Relaxed structures: amorphous La0.5Ta0.5O1.71N0.19 on 4H-SiC

The learned potential PET-MAD made the insulator by melting and quenching. DFT then relaxed each cell, the stacks only partly.

A periodic stack with two interfaces, and hydrogen caps where the channel is cut (C120H24La15N6O63Si120Ta15), relaxed in r2SCAN:
363
Lattice="9.2284 5.328 0 -9.2284 5.328 0 0 0 44.1701" pbc="T T T"
Si 1.589 2.687 0.04
Si 0.026 5.279 0.036
Si 3.096 5.318 0.022
Si -3.08 5.352 0.032
Si -4.616 7.99 0.02
Si 1.522 7.994 0.02
Si 4.559 8.013 0.021
Si -6.159 5.332 0.07
C 0 1.818 0.59
C -1.558 4.441 0.627
C 4.635 4.43 0.615
C -7.702 4.454 0.62
C -4.612 4.453 0.647
C -3.065 7.127 0.609
C 0.001 7.082 0.605
C 3.054 7.096 0.634
C 6.113 7.084 0.588
C -1.508 9.758 0.587
C 1.571 4.44 0.669
C -6.139 7.098 0.662
Si 0 1.784 2.498
Si -7.697 4.443 2.514
Si -4.611 4.441 2.528
Si -1.545 4.439 2.514
Si 1.546 4.44 2.533
Si 4.621 4.437 2.509
Si -6.15 7.103 2.536
Si -3.071 7.112 2.508
Si -0.001 7.101 2.502
Si 3.071 7.098 2.519
Si 6.143 7.097 2.495
Si -1.532 9.763 2.489
C -1.538 0.888 3.142
C 1.538 0.888 3.142
C -6.152 3.552 3.142
C -3.076 3.552 3.142
C 0 3.552 3.142
C 3.076 3.552 3.142
C 6.152 3.552 3.142
C -4.614 6.216 3.142
C -1.538 6.216 3.142
C 1.538 6.216 3.142
C 4.614 6.216 3.142
C 0 8.88 3.142
Si -1.538 0.888 5.036
Si 1.538 0.888 5.036
Si -6.152 3.552 5.036
Si -3.076 3.552 5.036
Si 0 3.552 5.036
Si 3.076 3.552 5.036
Si 6.152 3.552 5.036
Si -4.614 6.216 5.036
Si -1.538 6.216 5.036
Si 1.538 6.216 5.036
Si 4.614 6.216 5.036
Si 0 8.88 5.036
C -3.076 1.776 5.666
C 0 1.776 5.666
C 3.076 1.776 5.666
C -7.69 4.44 5.666
C -4.614 4.44 5.666
C -1.538 4.44 5.666
C 1.538 4.44 5.666
C 4.614 4.44 5.666
C 7.69 4.44 5.666
C -3.076 7.104 5.666
C 0 7.104 5.666
C 3.076 7.104 5.666
Si -3.076 1.776 7.554
Si 0 1.776 7.554
Si 3.076 1.776 7.554
Si -7.69 4.44 7.554
Si -4.614 4.44 7.554
Si -1.538 4.44 7.554
Si 1.538 4.44 7.554
Si 4.614 4.44 7.554
Si 7.69 4.44 7.554
Si -3.076 7.104 7.554
Si 0 7.104 7.554
Si 3.076 7.104 7.554
C 0 0 8.178
C -4.614 2.664 8.178
C -1.538 2.664 8.178
C 1.538 2.664 8.178
C 4.614 2.664 8.178
C -6.152 5.328 8.178
C -3.076 5.328 8.178
C 0 5.328 8.178
C 3.076 5.328 8.178
C 6.152 5.328 8.178
C -1.538 7.992 8.178
C 1.538 7.992 8.178
Si 0 0 10.071
Si -4.614 2.664 10.071
Si -1.538 2.664 10.071
Si 1.538 2.664 10.071
Si 4.614 2.664 10.071
Si -6.152 5.328 10.071
Si -3.076 5.328 10.071
Si 0 5.328 10.071
Si 3.076 5.328 10.071
Si 6.152 5.328 10.071
Si -1.538 7.992 10.071
Si 1.538 7.992 10.071
C -3.076 1.776 10.702
C 0 1.776 10.702
C 3.076 1.776 10.702
C -7.69 4.44 10.702
C -4.614 4.44 10.702
C -1.538 4.44 10.702
C 1.538 4.44 10.702
C 4.614 4.44 10.702
C 7.69 4.44 10.702
C -3.076 7.104 10.702
C 0 7.104 10.702
C 3.076 7.104 10.702
H -3.076 1.776 11.772
H 0 1.776 11.772
H 3.076 1.776 11.772
H -7.69 4.44 11.772
H -4.614 4.44 11.772
H -1.538 4.44 11.772
H 1.538 4.44 11.772
H 4.614 4.44 11.772
H 7.69 4.44 11.772
H -3.076 7.104 11.772
H 0 7.104 11.772
H 3.076 7.104 11.772
H -3.076 1.776 15.632
H 0 1.776 15.632
H 3.076 1.776 15.632
H -7.69 4.44 15.632
H -4.614 4.44 15.632
H -1.538 4.44 15.632
H 1.538 4.44 15.632
H 4.614 4.44 15.632
H 7.69 4.44 15.632
H -3.076 7.104 15.632
H 0 7.104 15.632
H 3.076 7.104 15.632
C -3.076 1.776 16.702
C 0 1.776 16.702
C 3.076 1.776 16.702
C -7.69 4.44 16.702
C -4.614 4.44 16.702
C -1.538 4.44 16.702
C 1.538 4.44 16.702
C 4.614 4.44 16.702
C 7.69 4.44 16.702
C -3.076 7.104 16.702
C 0 7.104 16.702
C 3.076 7.104 16.702
Si 0 0 17.333
Si -4.614 2.664 17.333
Si -1.538 2.664 17.333
Si 1.538 2.664 17.333
Si 4.614 2.664 17.333
Si -6.152 5.328 17.333
Si -3.076 5.328 17.333
Si 0 5.328 17.333
Si 3.076 5.328 17.333
Si 6.152 5.328 17.333
Si -1.538 7.992 17.333
Si 1.538 7.992 17.333
C 0 0 19.227
C -4.614 2.664 19.227
C -1.538 2.664 19.227
C 1.538 2.664 19.227
C 4.614 2.664 19.227
C -6.152 5.328 19.227
C -3.076 5.328 19.227
C 0 5.328 19.227
C 3.076 5.328 19.227
C 6.152 5.328 19.227
C -1.538 7.992 19.227
C 1.538 7.992 19.227
Si -3.076 1.776 19.85
Si 0 1.776 19.85
Si 3.076 1.776 19.85
Si -7.69 4.44 19.85
Si -4.614 4.44 19.85
Si -1.538 4.44 19.85
Si 1.538 4.44 19.85
Si 4.614 4.44 19.85
Si 7.69 4.44 19.85
Si -3.076 7.104 19.85
Si 0 7.104 19.85
Si 3.076 7.104 19.85
C -3.076 1.776 21.738
C 0 1.776 21.738
C 3.076 1.776 21.738
C -7.69 4.44 21.738
C -4.614 4.44 21.738
C -1.538 4.44 21.738
C 1.538 4.44 21.738
C 4.614 4.44 21.738
C 7.69 4.44 21.738
C -3.076 7.104 21.738
C 0 7.104 21.738
C 3.076 7.104 21.738
Si -1.538 0.888 22.368
Si 1.538 0.888 22.368
Si -6.152 3.552 22.368
Si -3.076 3.552 22.368
Si 0 3.552 22.368
Si 3.076 3.552 22.368
Si 6.152 3.552 22.368
Si -4.614 6.216 22.368
Si -1.538 6.216 22.368
Si 1.538 6.216 22.368
Si 4.614 6.216 22.368
Si 0 8.88 22.368
C -1.538 0.888 24.262
C 1.538 0.888 24.262
C -6.152 3.552 24.262
C -3.076 3.552 24.262
C 0 3.552 24.262
C 3.076 3.552 24.262
C 6.152 3.552 24.262
C -4.614 6.216 24.262
C -1.538 6.216 24.262
C 1.538 6.216 24.262
C 4.614 6.216 24.262
C 0 8.88 24.262
Si 0.003 1.773 24.925
Si 3.072 1.774 24.872
Si -4.608 4.444 24.876
Si -1.538 4.429 24.902
Si 1.53 4.439 24.879
Si 4.609 4.432 24.88
Si 7.693 4.446 24.922
Si -3.069 7.105 24.868
Si -0.003 7.1 24.898
Si 3.079 7.107 24.867
Si 6.152 7.1 24.913
Si 1.532 9.768 24.902
C -6.16 7.094 26.727
C -3.05 7.106 26.729
C 3.08 7.114 26.744
C 0.019 1.779 26.837
C -1.552 4.403 26.817
C 1.515 4.45 26.757
C 4.583 4.407 26.758
C -4.602 4.458 26.758
C 7.693 4.459 26.839
C -0.008 7.093 26.803
C 6.136 7.084 26.819
C 1.53 9.758 26.816
Si 3.058 5.334 27.299
Si -3.061 5.355 27.337
Si -4.628 2.682 27.396
Si 1.587 2.684 27.418
Si -6.151 5.346 27.363
Si -0.031 5.295 27.422
Si 6.101 5.285 27.43
Si -4.611 7.931 27.352
Si -1.551 8.009 27.43
Si 1.545 7.973 27.357
Si 0.012 0.015 27.51
Si -1.544 2.61 27.497
O -4.555 7.752 28.945
O 1.766 2.828 29.027
O 5.891 5.181 29.038
O -6.055 5.325 28.992
O -3.036 5.434 29.048
O 2.919 5.45 28.958
O -1.547 2.472 29.128
N -4.706 2.84 29.122
O 1.588 7.832 29.055
N -0.103 5.284 29.214
O -9.094 5.356 29.164
N -1.609 7.913 29.15
Ta -4.579 4.455 30.027
Ta 1.39 6.123 30.051
Ta -1.661 6.502 30.255
La 4.012 3.802 30.452
La 5.888 6.816 30.56
La 0.339 2.304 30.694
La 1.01 9.384 30.82
O 0.082 7.046 31.215
O -3.204 3.889 31.252
O -5.873 4.563 31.424
O 2.301 5.399 31.502
O -2.744 6.844 31.813
O 2.643 2.638 31.902
O -1.623 1.225 32.183
O 5.503 4.828 32.173
O -0.24 3.748 32.368
O -8.082 5.802 32.516
La -5.502 6.309 32.985
O 4.64 7.503 33.004
O -0.838 9.406 33.244
La -2.24 3.341 33.398
Ta 6.845 5.238 33.382
La 1.684 4.279 33.554
N 1.794 8.503 33.663
Ta -8.274 4.809 34.092
La -1.74 7.144 34.185
O -3.523 5.161 34.292
Ta 3.378 7.638 34.323
O 3.603 3.05 34.428
O 6.735 6.538 34.741
O 6.285 3.862 34.845
O 2.75 6.002 34.831
O -0.63 5.09 34.852
O -6.734 5.666 34.965
O -0.044 0.1 35.611
O -4.981 3.346 35.718
O 1.047 3.198 35.758
Ta 4.628 3.335 35.908
O -3.687 6.902 35.977
Ta -3.959 4.894 36.171
O -0.854 7.903 36.212
Ta -0.269 4.291 36.522
O 4.659 5.097 36.565
N -2.344 4.159 36.927
La 7.129 5.164 36.855
La 1.543 1.096 37.015
O 3.381 2.735 37.324
O 1.976 7.971 37.402
O 0.517 5.61 37.547
O -0.488 2.477 37.651
O -4.975 5.562 37.714
Ta 0.183 8.003 37.753
O -3.306 8.583 37.997
La 3.133 6.039 38.133
O -0.197 9.822 38.108
O 5.39 7.236 38.4
Ta -2.203 2.783 38.531
Ta -4.477 7.24 38.609
O -0.396 7.525 39.503
O -1.662 1.166 39.681
O -1.91 3.846 39.973
O 4.216 4.806 40.035
O -3.27 6.515 39.972
N 3.524 2.037 40.125
O 1.517 4.103 40.24
O 3.038 7.363 40.165
O 1.4 9.819 40.321
O -4.973 4.512 40.471
La -0.916 9.562 40.796
La -1.102 5.898 40.975
La 5.348 6.711 41.059
La -0.008 2.36 41.163
Ta 3.08 3.813 41.167
Ta 2.695 8.864 41.194
Ta -4.661 6.129 41.371
O -1.44 7.901 42.445
O -0.011 0.201 42.494
O -1.733 2.651 42.522
O 3.199 5.212 42.541
O 6.256 5.196 42.476
O -3.168 5.508 42.534
O -4.738 7.893 42.514
O 1.8 2.759 42.566
O 0.074 5.066 42.605
O -6.089 5.332 42.566
O 1.533 8.105 42.55
O 4.332 8.116 42.565
Si 0.001 0.045 44.126
Si 6.183 5.286 44.112
Si -1.511 7.978 44.093
Si -1.596 2.671 44.153

A periodic stack with two interfaces, and hydrogen caps where the channel is cut (C120H24La15N6O63Si120Ta15), relaxed in r2SCAN:
363
Lattice="9.2284 5.328 0 -9.2284 5.328 0 0 0 45.1364" pbc="T T T"
Si -4.56 2.697 0.043
Si -1.546 7.989 0.002
Si 1.566 7.974 -0.002
Si -6.21 5.322 0.051
C 4.596 4.401 0.535
Si -3.093 5.345 0.452
C 0.005 1.758 0.575
C -1.556 4.425 0.631
C 1.511 4.428 0.55
C 7.658 4.438 0.611
C 0.006 7.105 0.623
C 3.111 7.103 0.608
C 6.163 7.095 0.63
C 1.51 9.745 0.635
C -4.647 4.464 0.69
C -6.153 7.091 0.655
C -3.081 7.121 0.667
Si -0.001 1.766 2.478
Si 3.071 1.78 2.517
Si 1.537 4.438 2.472
Si 4.608 4.431 2.459
Si 7.687 4.444 2.487
Si 0.008 7.108 2.501
Si 3.086 7.096 2.497
Si 6.158 7.092 2.495
Si 1.524 9.766 2.509
Si -4.628 4.441 2.583
Si -1.535 4.43 2.55
Si -3.078 7.12 2.566
C -1.538 0.888 3.142
C 1.538 0.888 3.142
C -6.152 3.552 3.142
C -3.076 3.552 3.142
C 0 3.552 3.142
C 3.076 3.552 3.142
C 6.152 3.552 3.142
C -4.614 6.216 3.142
C -1.538 6.216 3.142
C 1.538 6.216 3.142
C 4.614 6.216 3.142
C 0 8.88 3.142
Si -1.538 0.888 5.036
Si 1.538 0.888 5.036
Si -6.152 3.552 5.036
Si -3.076 3.552 5.036
Si 0 3.552 5.036
Si 3.076 3.552 5.036
Si 6.152 3.552 5.036
Si -4.614 6.216 5.036
Si -1.538 6.216 5.036
Si 1.538 6.216 5.036
Si 4.614 6.216 5.036
Si 0 8.88 5.036
C -3.076 1.776 5.666
C 0 1.776 5.666
C 3.076 1.776 5.666
C -7.69 4.44 5.666
C -4.614 4.44 5.666
C -1.538 4.44 5.666
C 1.538 4.44 5.666
C 4.614 4.44 5.666
C 7.69 4.44 5.666
C -3.076 7.104 5.666
C 0 7.104 5.666
C 3.076 7.104 5.666
Si -3.076 1.776 7.554
Si 0 1.776 7.554
Si 3.076 1.776 7.554
Si -7.69 4.44 7.554
Si -4.614 4.44 7.554
Si -1.538 4.44 7.554
Si 1.538 4.44 7.554
Si 4.614 4.44 7.554
Si 7.69 4.44 7.554
Si -3.076 7.104 7.554
Si 0 7.104 7.554
Si 3.076 7.104 7.554
C 0 0 8.178
C -4.614 2.664 8.178
C -1.538 2.664 8.178
C 1.538 2.664 8.178
C 4.614 2.664 8.178
C -6.152 5.328 8.178
C -3.076 5.328 8.178
C 0 5.328 8.178
C 3.076 5.328 8.178
C 6.152 5.328 8.178
C -1.538 7.992 8.178
C 1.538 7.992 8.178
Si 0 0 10.071
Si -4.614 2.664 10.071
Si -1.538 2.664 10.071
Si 1.538 2.664 10.071
Si 4.614 2.664 10.071
Si -6.152 5.328 10.071
Si -3.076 5.328 10.071
Si 0 5.328 10.071
Si 3.076 5.328 10.071
Si 6.152 5.328 10.071
Si -1.538 7.992 10.071
Si 1.538 7.992 10.071
C -3.076 1.776 10.702
C 0 1.776 10.702
C 3.076 1.776 10.702
C -7.69 4.44 10.702
C -4.614 4.44 10.702
C -1.538 4.44 10.702
C 1.538 4.44 10.702
C 4.614 4.44 10.702
C 7.69 4.44 10.702
C -3.076 7.104 10.702
C 0 7.104 10.702
C 3.076 7.104 10.702
H -3.076 1.776 11.772
H 0 1.776 11.772
H 3.076 1.776 11.772
H -7.69 4.44 11.772
H -4.614 4.44 11.772
H -1.538 4.44 11.772
H 1.538 4.44 11.772
H 4.614 4.44 11.772
H 7.69 4.44 11.772
H -3.076 7.104 11.772
H 0 7.104 11.772
H 3.076 7.104 11.772
H -3.076 1.776 15.632
H 0 1.776 15.632
H 3.076 1.776 15.632
H -7.69 4.44 15.632
H -4.614 4.44 15.632
H -1.538 4.44 15.632
H 1.538 4.44 15.632
H 4.614 4.44 15.632
H 7.69 4.44 15.632
H -3.076 7.104 15.632
H 0 7.104 15.632
H 3.076 7.104 15.632
C -3.076 1.776 16.702
C 0 1.776 16.702
C 3.076 1.776 16.702
C -7.69 4.44 16.702
C -4.614 4.44 16.702
C -1.538 4.44 16.702
C 1.538 4.44 16.702
C 4.614 4.44 16.702
C 7.69 4.44 16.702
C -3.076 7.104 16.702
C 0 7.104 16.702
C 3.076 7.104 16.702
Si 0 0 17.333
Si -4.614 2.664 17.333
Si -1.538 2.664 17.333
Si 1.538 2.664 17.333
Si 4.614 2.664 17.333
Si -6.152 5.328 17.333
Si -3.076 5.328 17.333
Si 0 5.328 17.333
Si 3.076 5.328 17.333
Si 6.152 5.328 17.333
Si -1.538 7.992 17.333
Si 1.538 7.992 17.333
C 0 0 19.227
C -4.614 2.664 19.227
C -1.538 2.664 19.227
C 1.538 2.664 19.227
C 4.614 2.664 19.227
C -6.152 5.328 19.227
C -3.076 5.328 19.227
C 0 5.328 19.227
C 3.076 5.328 19.227
C 6.152 5.328 19.227
C -1.538 7.992 19.227
C 1.538 7.992 19.227
Si -3.076 1.776 19.85
Si 0 1.776 19.85
Si 3.076 1.776 19.85
Si -7.69 4.44 19.85
Si -4.614 4.44 19.85
Si -1.538 4.44 19.85
Si 1.538 4.44 19.85
Si 4.614 4.44 19.85
Si 7.69 4.44 19.85
Si -3.076 7.104 19.85
Si 0 7.104 19.85
Si 3.076 7.104 19.85
C -3.076 1.776 21.738
C 0 1.776 21.738
C 3.076 1.776 21.738
C -7.69 4.44 21.738
C -4.614 4.44 21.738
C -1.538 4.44 21.738
C 1.538 4.44 21.738
C 4.614 4.44 21.738
C 7.69 4.44 21.738
C -3.076 7.104 21.738
C 0 7.104 21.738
C 3.076 7.104 21.738
Si -1.538 0.888 22.369
Si 1.538 0.888 22.369
Si -6.152 3.552 22.369
Si -3.076 3.552 22.369
Si 0 3.552 22.369
Si 3.076 3.552 22.369
Si 6.152 3.552 22.369
Si -4.614 6.216 22.369
Si -1.538 6.216 22.369
Si 1.538 6.216 22.369
Si 4.614 6.216 22.369
Si 0 8.88 22.369
C -1.538 0.888 24.262
C 1.538 0.888 24.262
C -6.152 3.552 24.262
C -3.076 3.552 24.262
C 0 3.552 24.262
C 3.076 3.552 24.262
C 6.152 3.552 24.262
C -4.614 6.216 24.262
C -1.538 6.216 24.262
C 1.538 6.216 24.262
C 4.614 6.216 24.262
C 0 8.88 24.262
Si -4.614 4.456 24.848
Si 3.063 7.099 24.848
Si 6.159 7.094 24.846
Si 0.001 1.778 24.928
Si 3.078 1.782 24.901
Si -7.689 4.446 24.9
Si -1.527 4.439 24.909
Si 1.542 4.445 24.927
Si 4.609 4.426 24.895
Si -3.064 7.107 24.899
Si -0.004 7.096 24.917
Si -1.533 9.761 24.893
C -0.003 1.771 26.84
C 3.098 1.792 26.78
C -7.661 4.449 26.792
C -1.53 4.418 26.774
C 4.615 4.426 26.769
C -4.603 4.471 26.778
C 1.557 4.471 26.814
C -3.05 7.11 26.768
C 0.011 7.082 26.806
C 3.064 7.114 26.769
C 6.145 7.076 26.784
C -1.514 9.765 26.769
Si -4.62 2.684 26.976
Si 1.56 2.703 27.428
Si -3.018 5.344 27.419
Si 6.159 5.267 27.357
Si -6.143 5.371 27.422
Si -4.581 7.991 27.412
Si -1.512 7.982 27.435
Si 1.524 7.998 27.395
Si 0.019 10.631 27.436
Si -1.554 2.667 27.467
Si -0.008 5.292 27.514
Si 3.106 5.332 27.486
O 1.617 2.725 29.023
O 6.143 5.191 29.005
O 1.481 8.035 29.042
O -1.809 2.579 29.067
O -0.169 5.178 29.105
N -3.155 5.37 29.093
O -6.025 5.503 29.075
O 3.3 5.596 29.052
O -4.427 7.983 29.069
N -1.479 8.144 29.149
O 0.131 10.428 29.073
La 4.859 6.845 30.224
Ta -4.484 6.022 30.271
Ta 0.169 8.679 30.303
Ta -2.918 8.924 30.285
La 1.261 1.269 30.603
La -1.552 4.22 30.683
O -4.313 4.459 31.296
O -3.401 7.372 31.312
O -1.39 9.611 31.272
O 5.128 4.769 31.464
O 0.176 7.085 31.504
O 1.355 9.637 31.451
O -2.853 2.046 31.708
O -5.882 6.67 31.715
O -0.038 2.614 31.985
O 1.802 4.698 32.945
La 4.017 3.382 33.007
La -5.923 4.397 33.043
La 7.042 5.948 33.127
Ta 0.794 6.378 33.116
O -0.785 4.932 33.319
O 2.258 7.495 33.468
Ta 0.512 3.239 33.685
O -2.548 8.768 33.663
O 1.937 2.109 33.983
O -3.781 3.867 34.135
O 5.091 5.402 34.43
O -1.143 2.577 34.467
O -0.078 7.159 34.616
Ta -2.21 4.315 34.883
O -2.555 6.241 35.102
Ta -1.874 8.025 35.154
O -6.46 4.723 35.266
O 0.687 4.35 35.475
O 3.309 3.599 35.762
La 1.711 8.217 36.041
O -0.594 9.241 35.954
Ta 4.77 5.057 36.22
O 6.056 3.5 36.386
O 3.107 6.1 36.366
La -5.825 6.557 36.547
O -2.349 3.921 36.652
Ta 1.885 4.54 36.856
O 5.884 6.137 37.229
O -3.85 6.291 37.683
O 1.005 6.07 37.776
O 1.261 3.329 38.116
O 3.865 4.185 38.134
La 7.787 4.658 38.06
O 1.015 8.865 38.222
O -0.992 1.625 38.399
N -7.093 6.156 38.412
O -5.447 3.749 38.507
La -3.192 2.92 38.6
N -1.311 7.668 38.94
Ta -2.909 6.59 39.207
Ta 0.526 7.194 39.202
Ta 0.603 1.836 39.305
Ta -6.778 4.596 39.488
Ta 4.301 4.043 39.943
O 5.993 4.845 39.968
O -2.523 4.95 39.962
O -8.866 5.408 40.241
O -3.957 7.612 40.325
O 1.784 8.236 40.485
O 3.234 5.413 40.623
O -0.049 2.819 40.756
O 0.23 6.253 40.79
O 2.846 2.818 40.892
O -3.417 2.534 40.993
O -5.832 5.34 40.986
La -1.715 1.012 41.897
La 1.246 4.436 41.957
La 3.612 7.288 42.001
La -0.066 8.542 42.157
La -2.685 4.368 42.355
Ta -6.021 6.856 42.394
O 1.77 2.478 43.441
N -1.53 2.769 43.361
O 2.977 5.418 43.432
O 6.088 5.451 43.433
N -4.625 7.533 43.356
O -0.258 5.362 43.484
O -1.639 7.905 43.535
O 1.639 7.955 43.494
O -0.1 10.524 43.451
O -4.439 3.044 43.595
O -6.294 5.316 43.56
Si -1.539 2.633 45.036
Si 6.123 5.331 45.043
Si -4.621 7.923 45.046
Si 1.557 2.618 45.113
Si 3.067 5.327 45.055
Si -0.047 5.352 45.086
Si -0.033 10.624 45.082
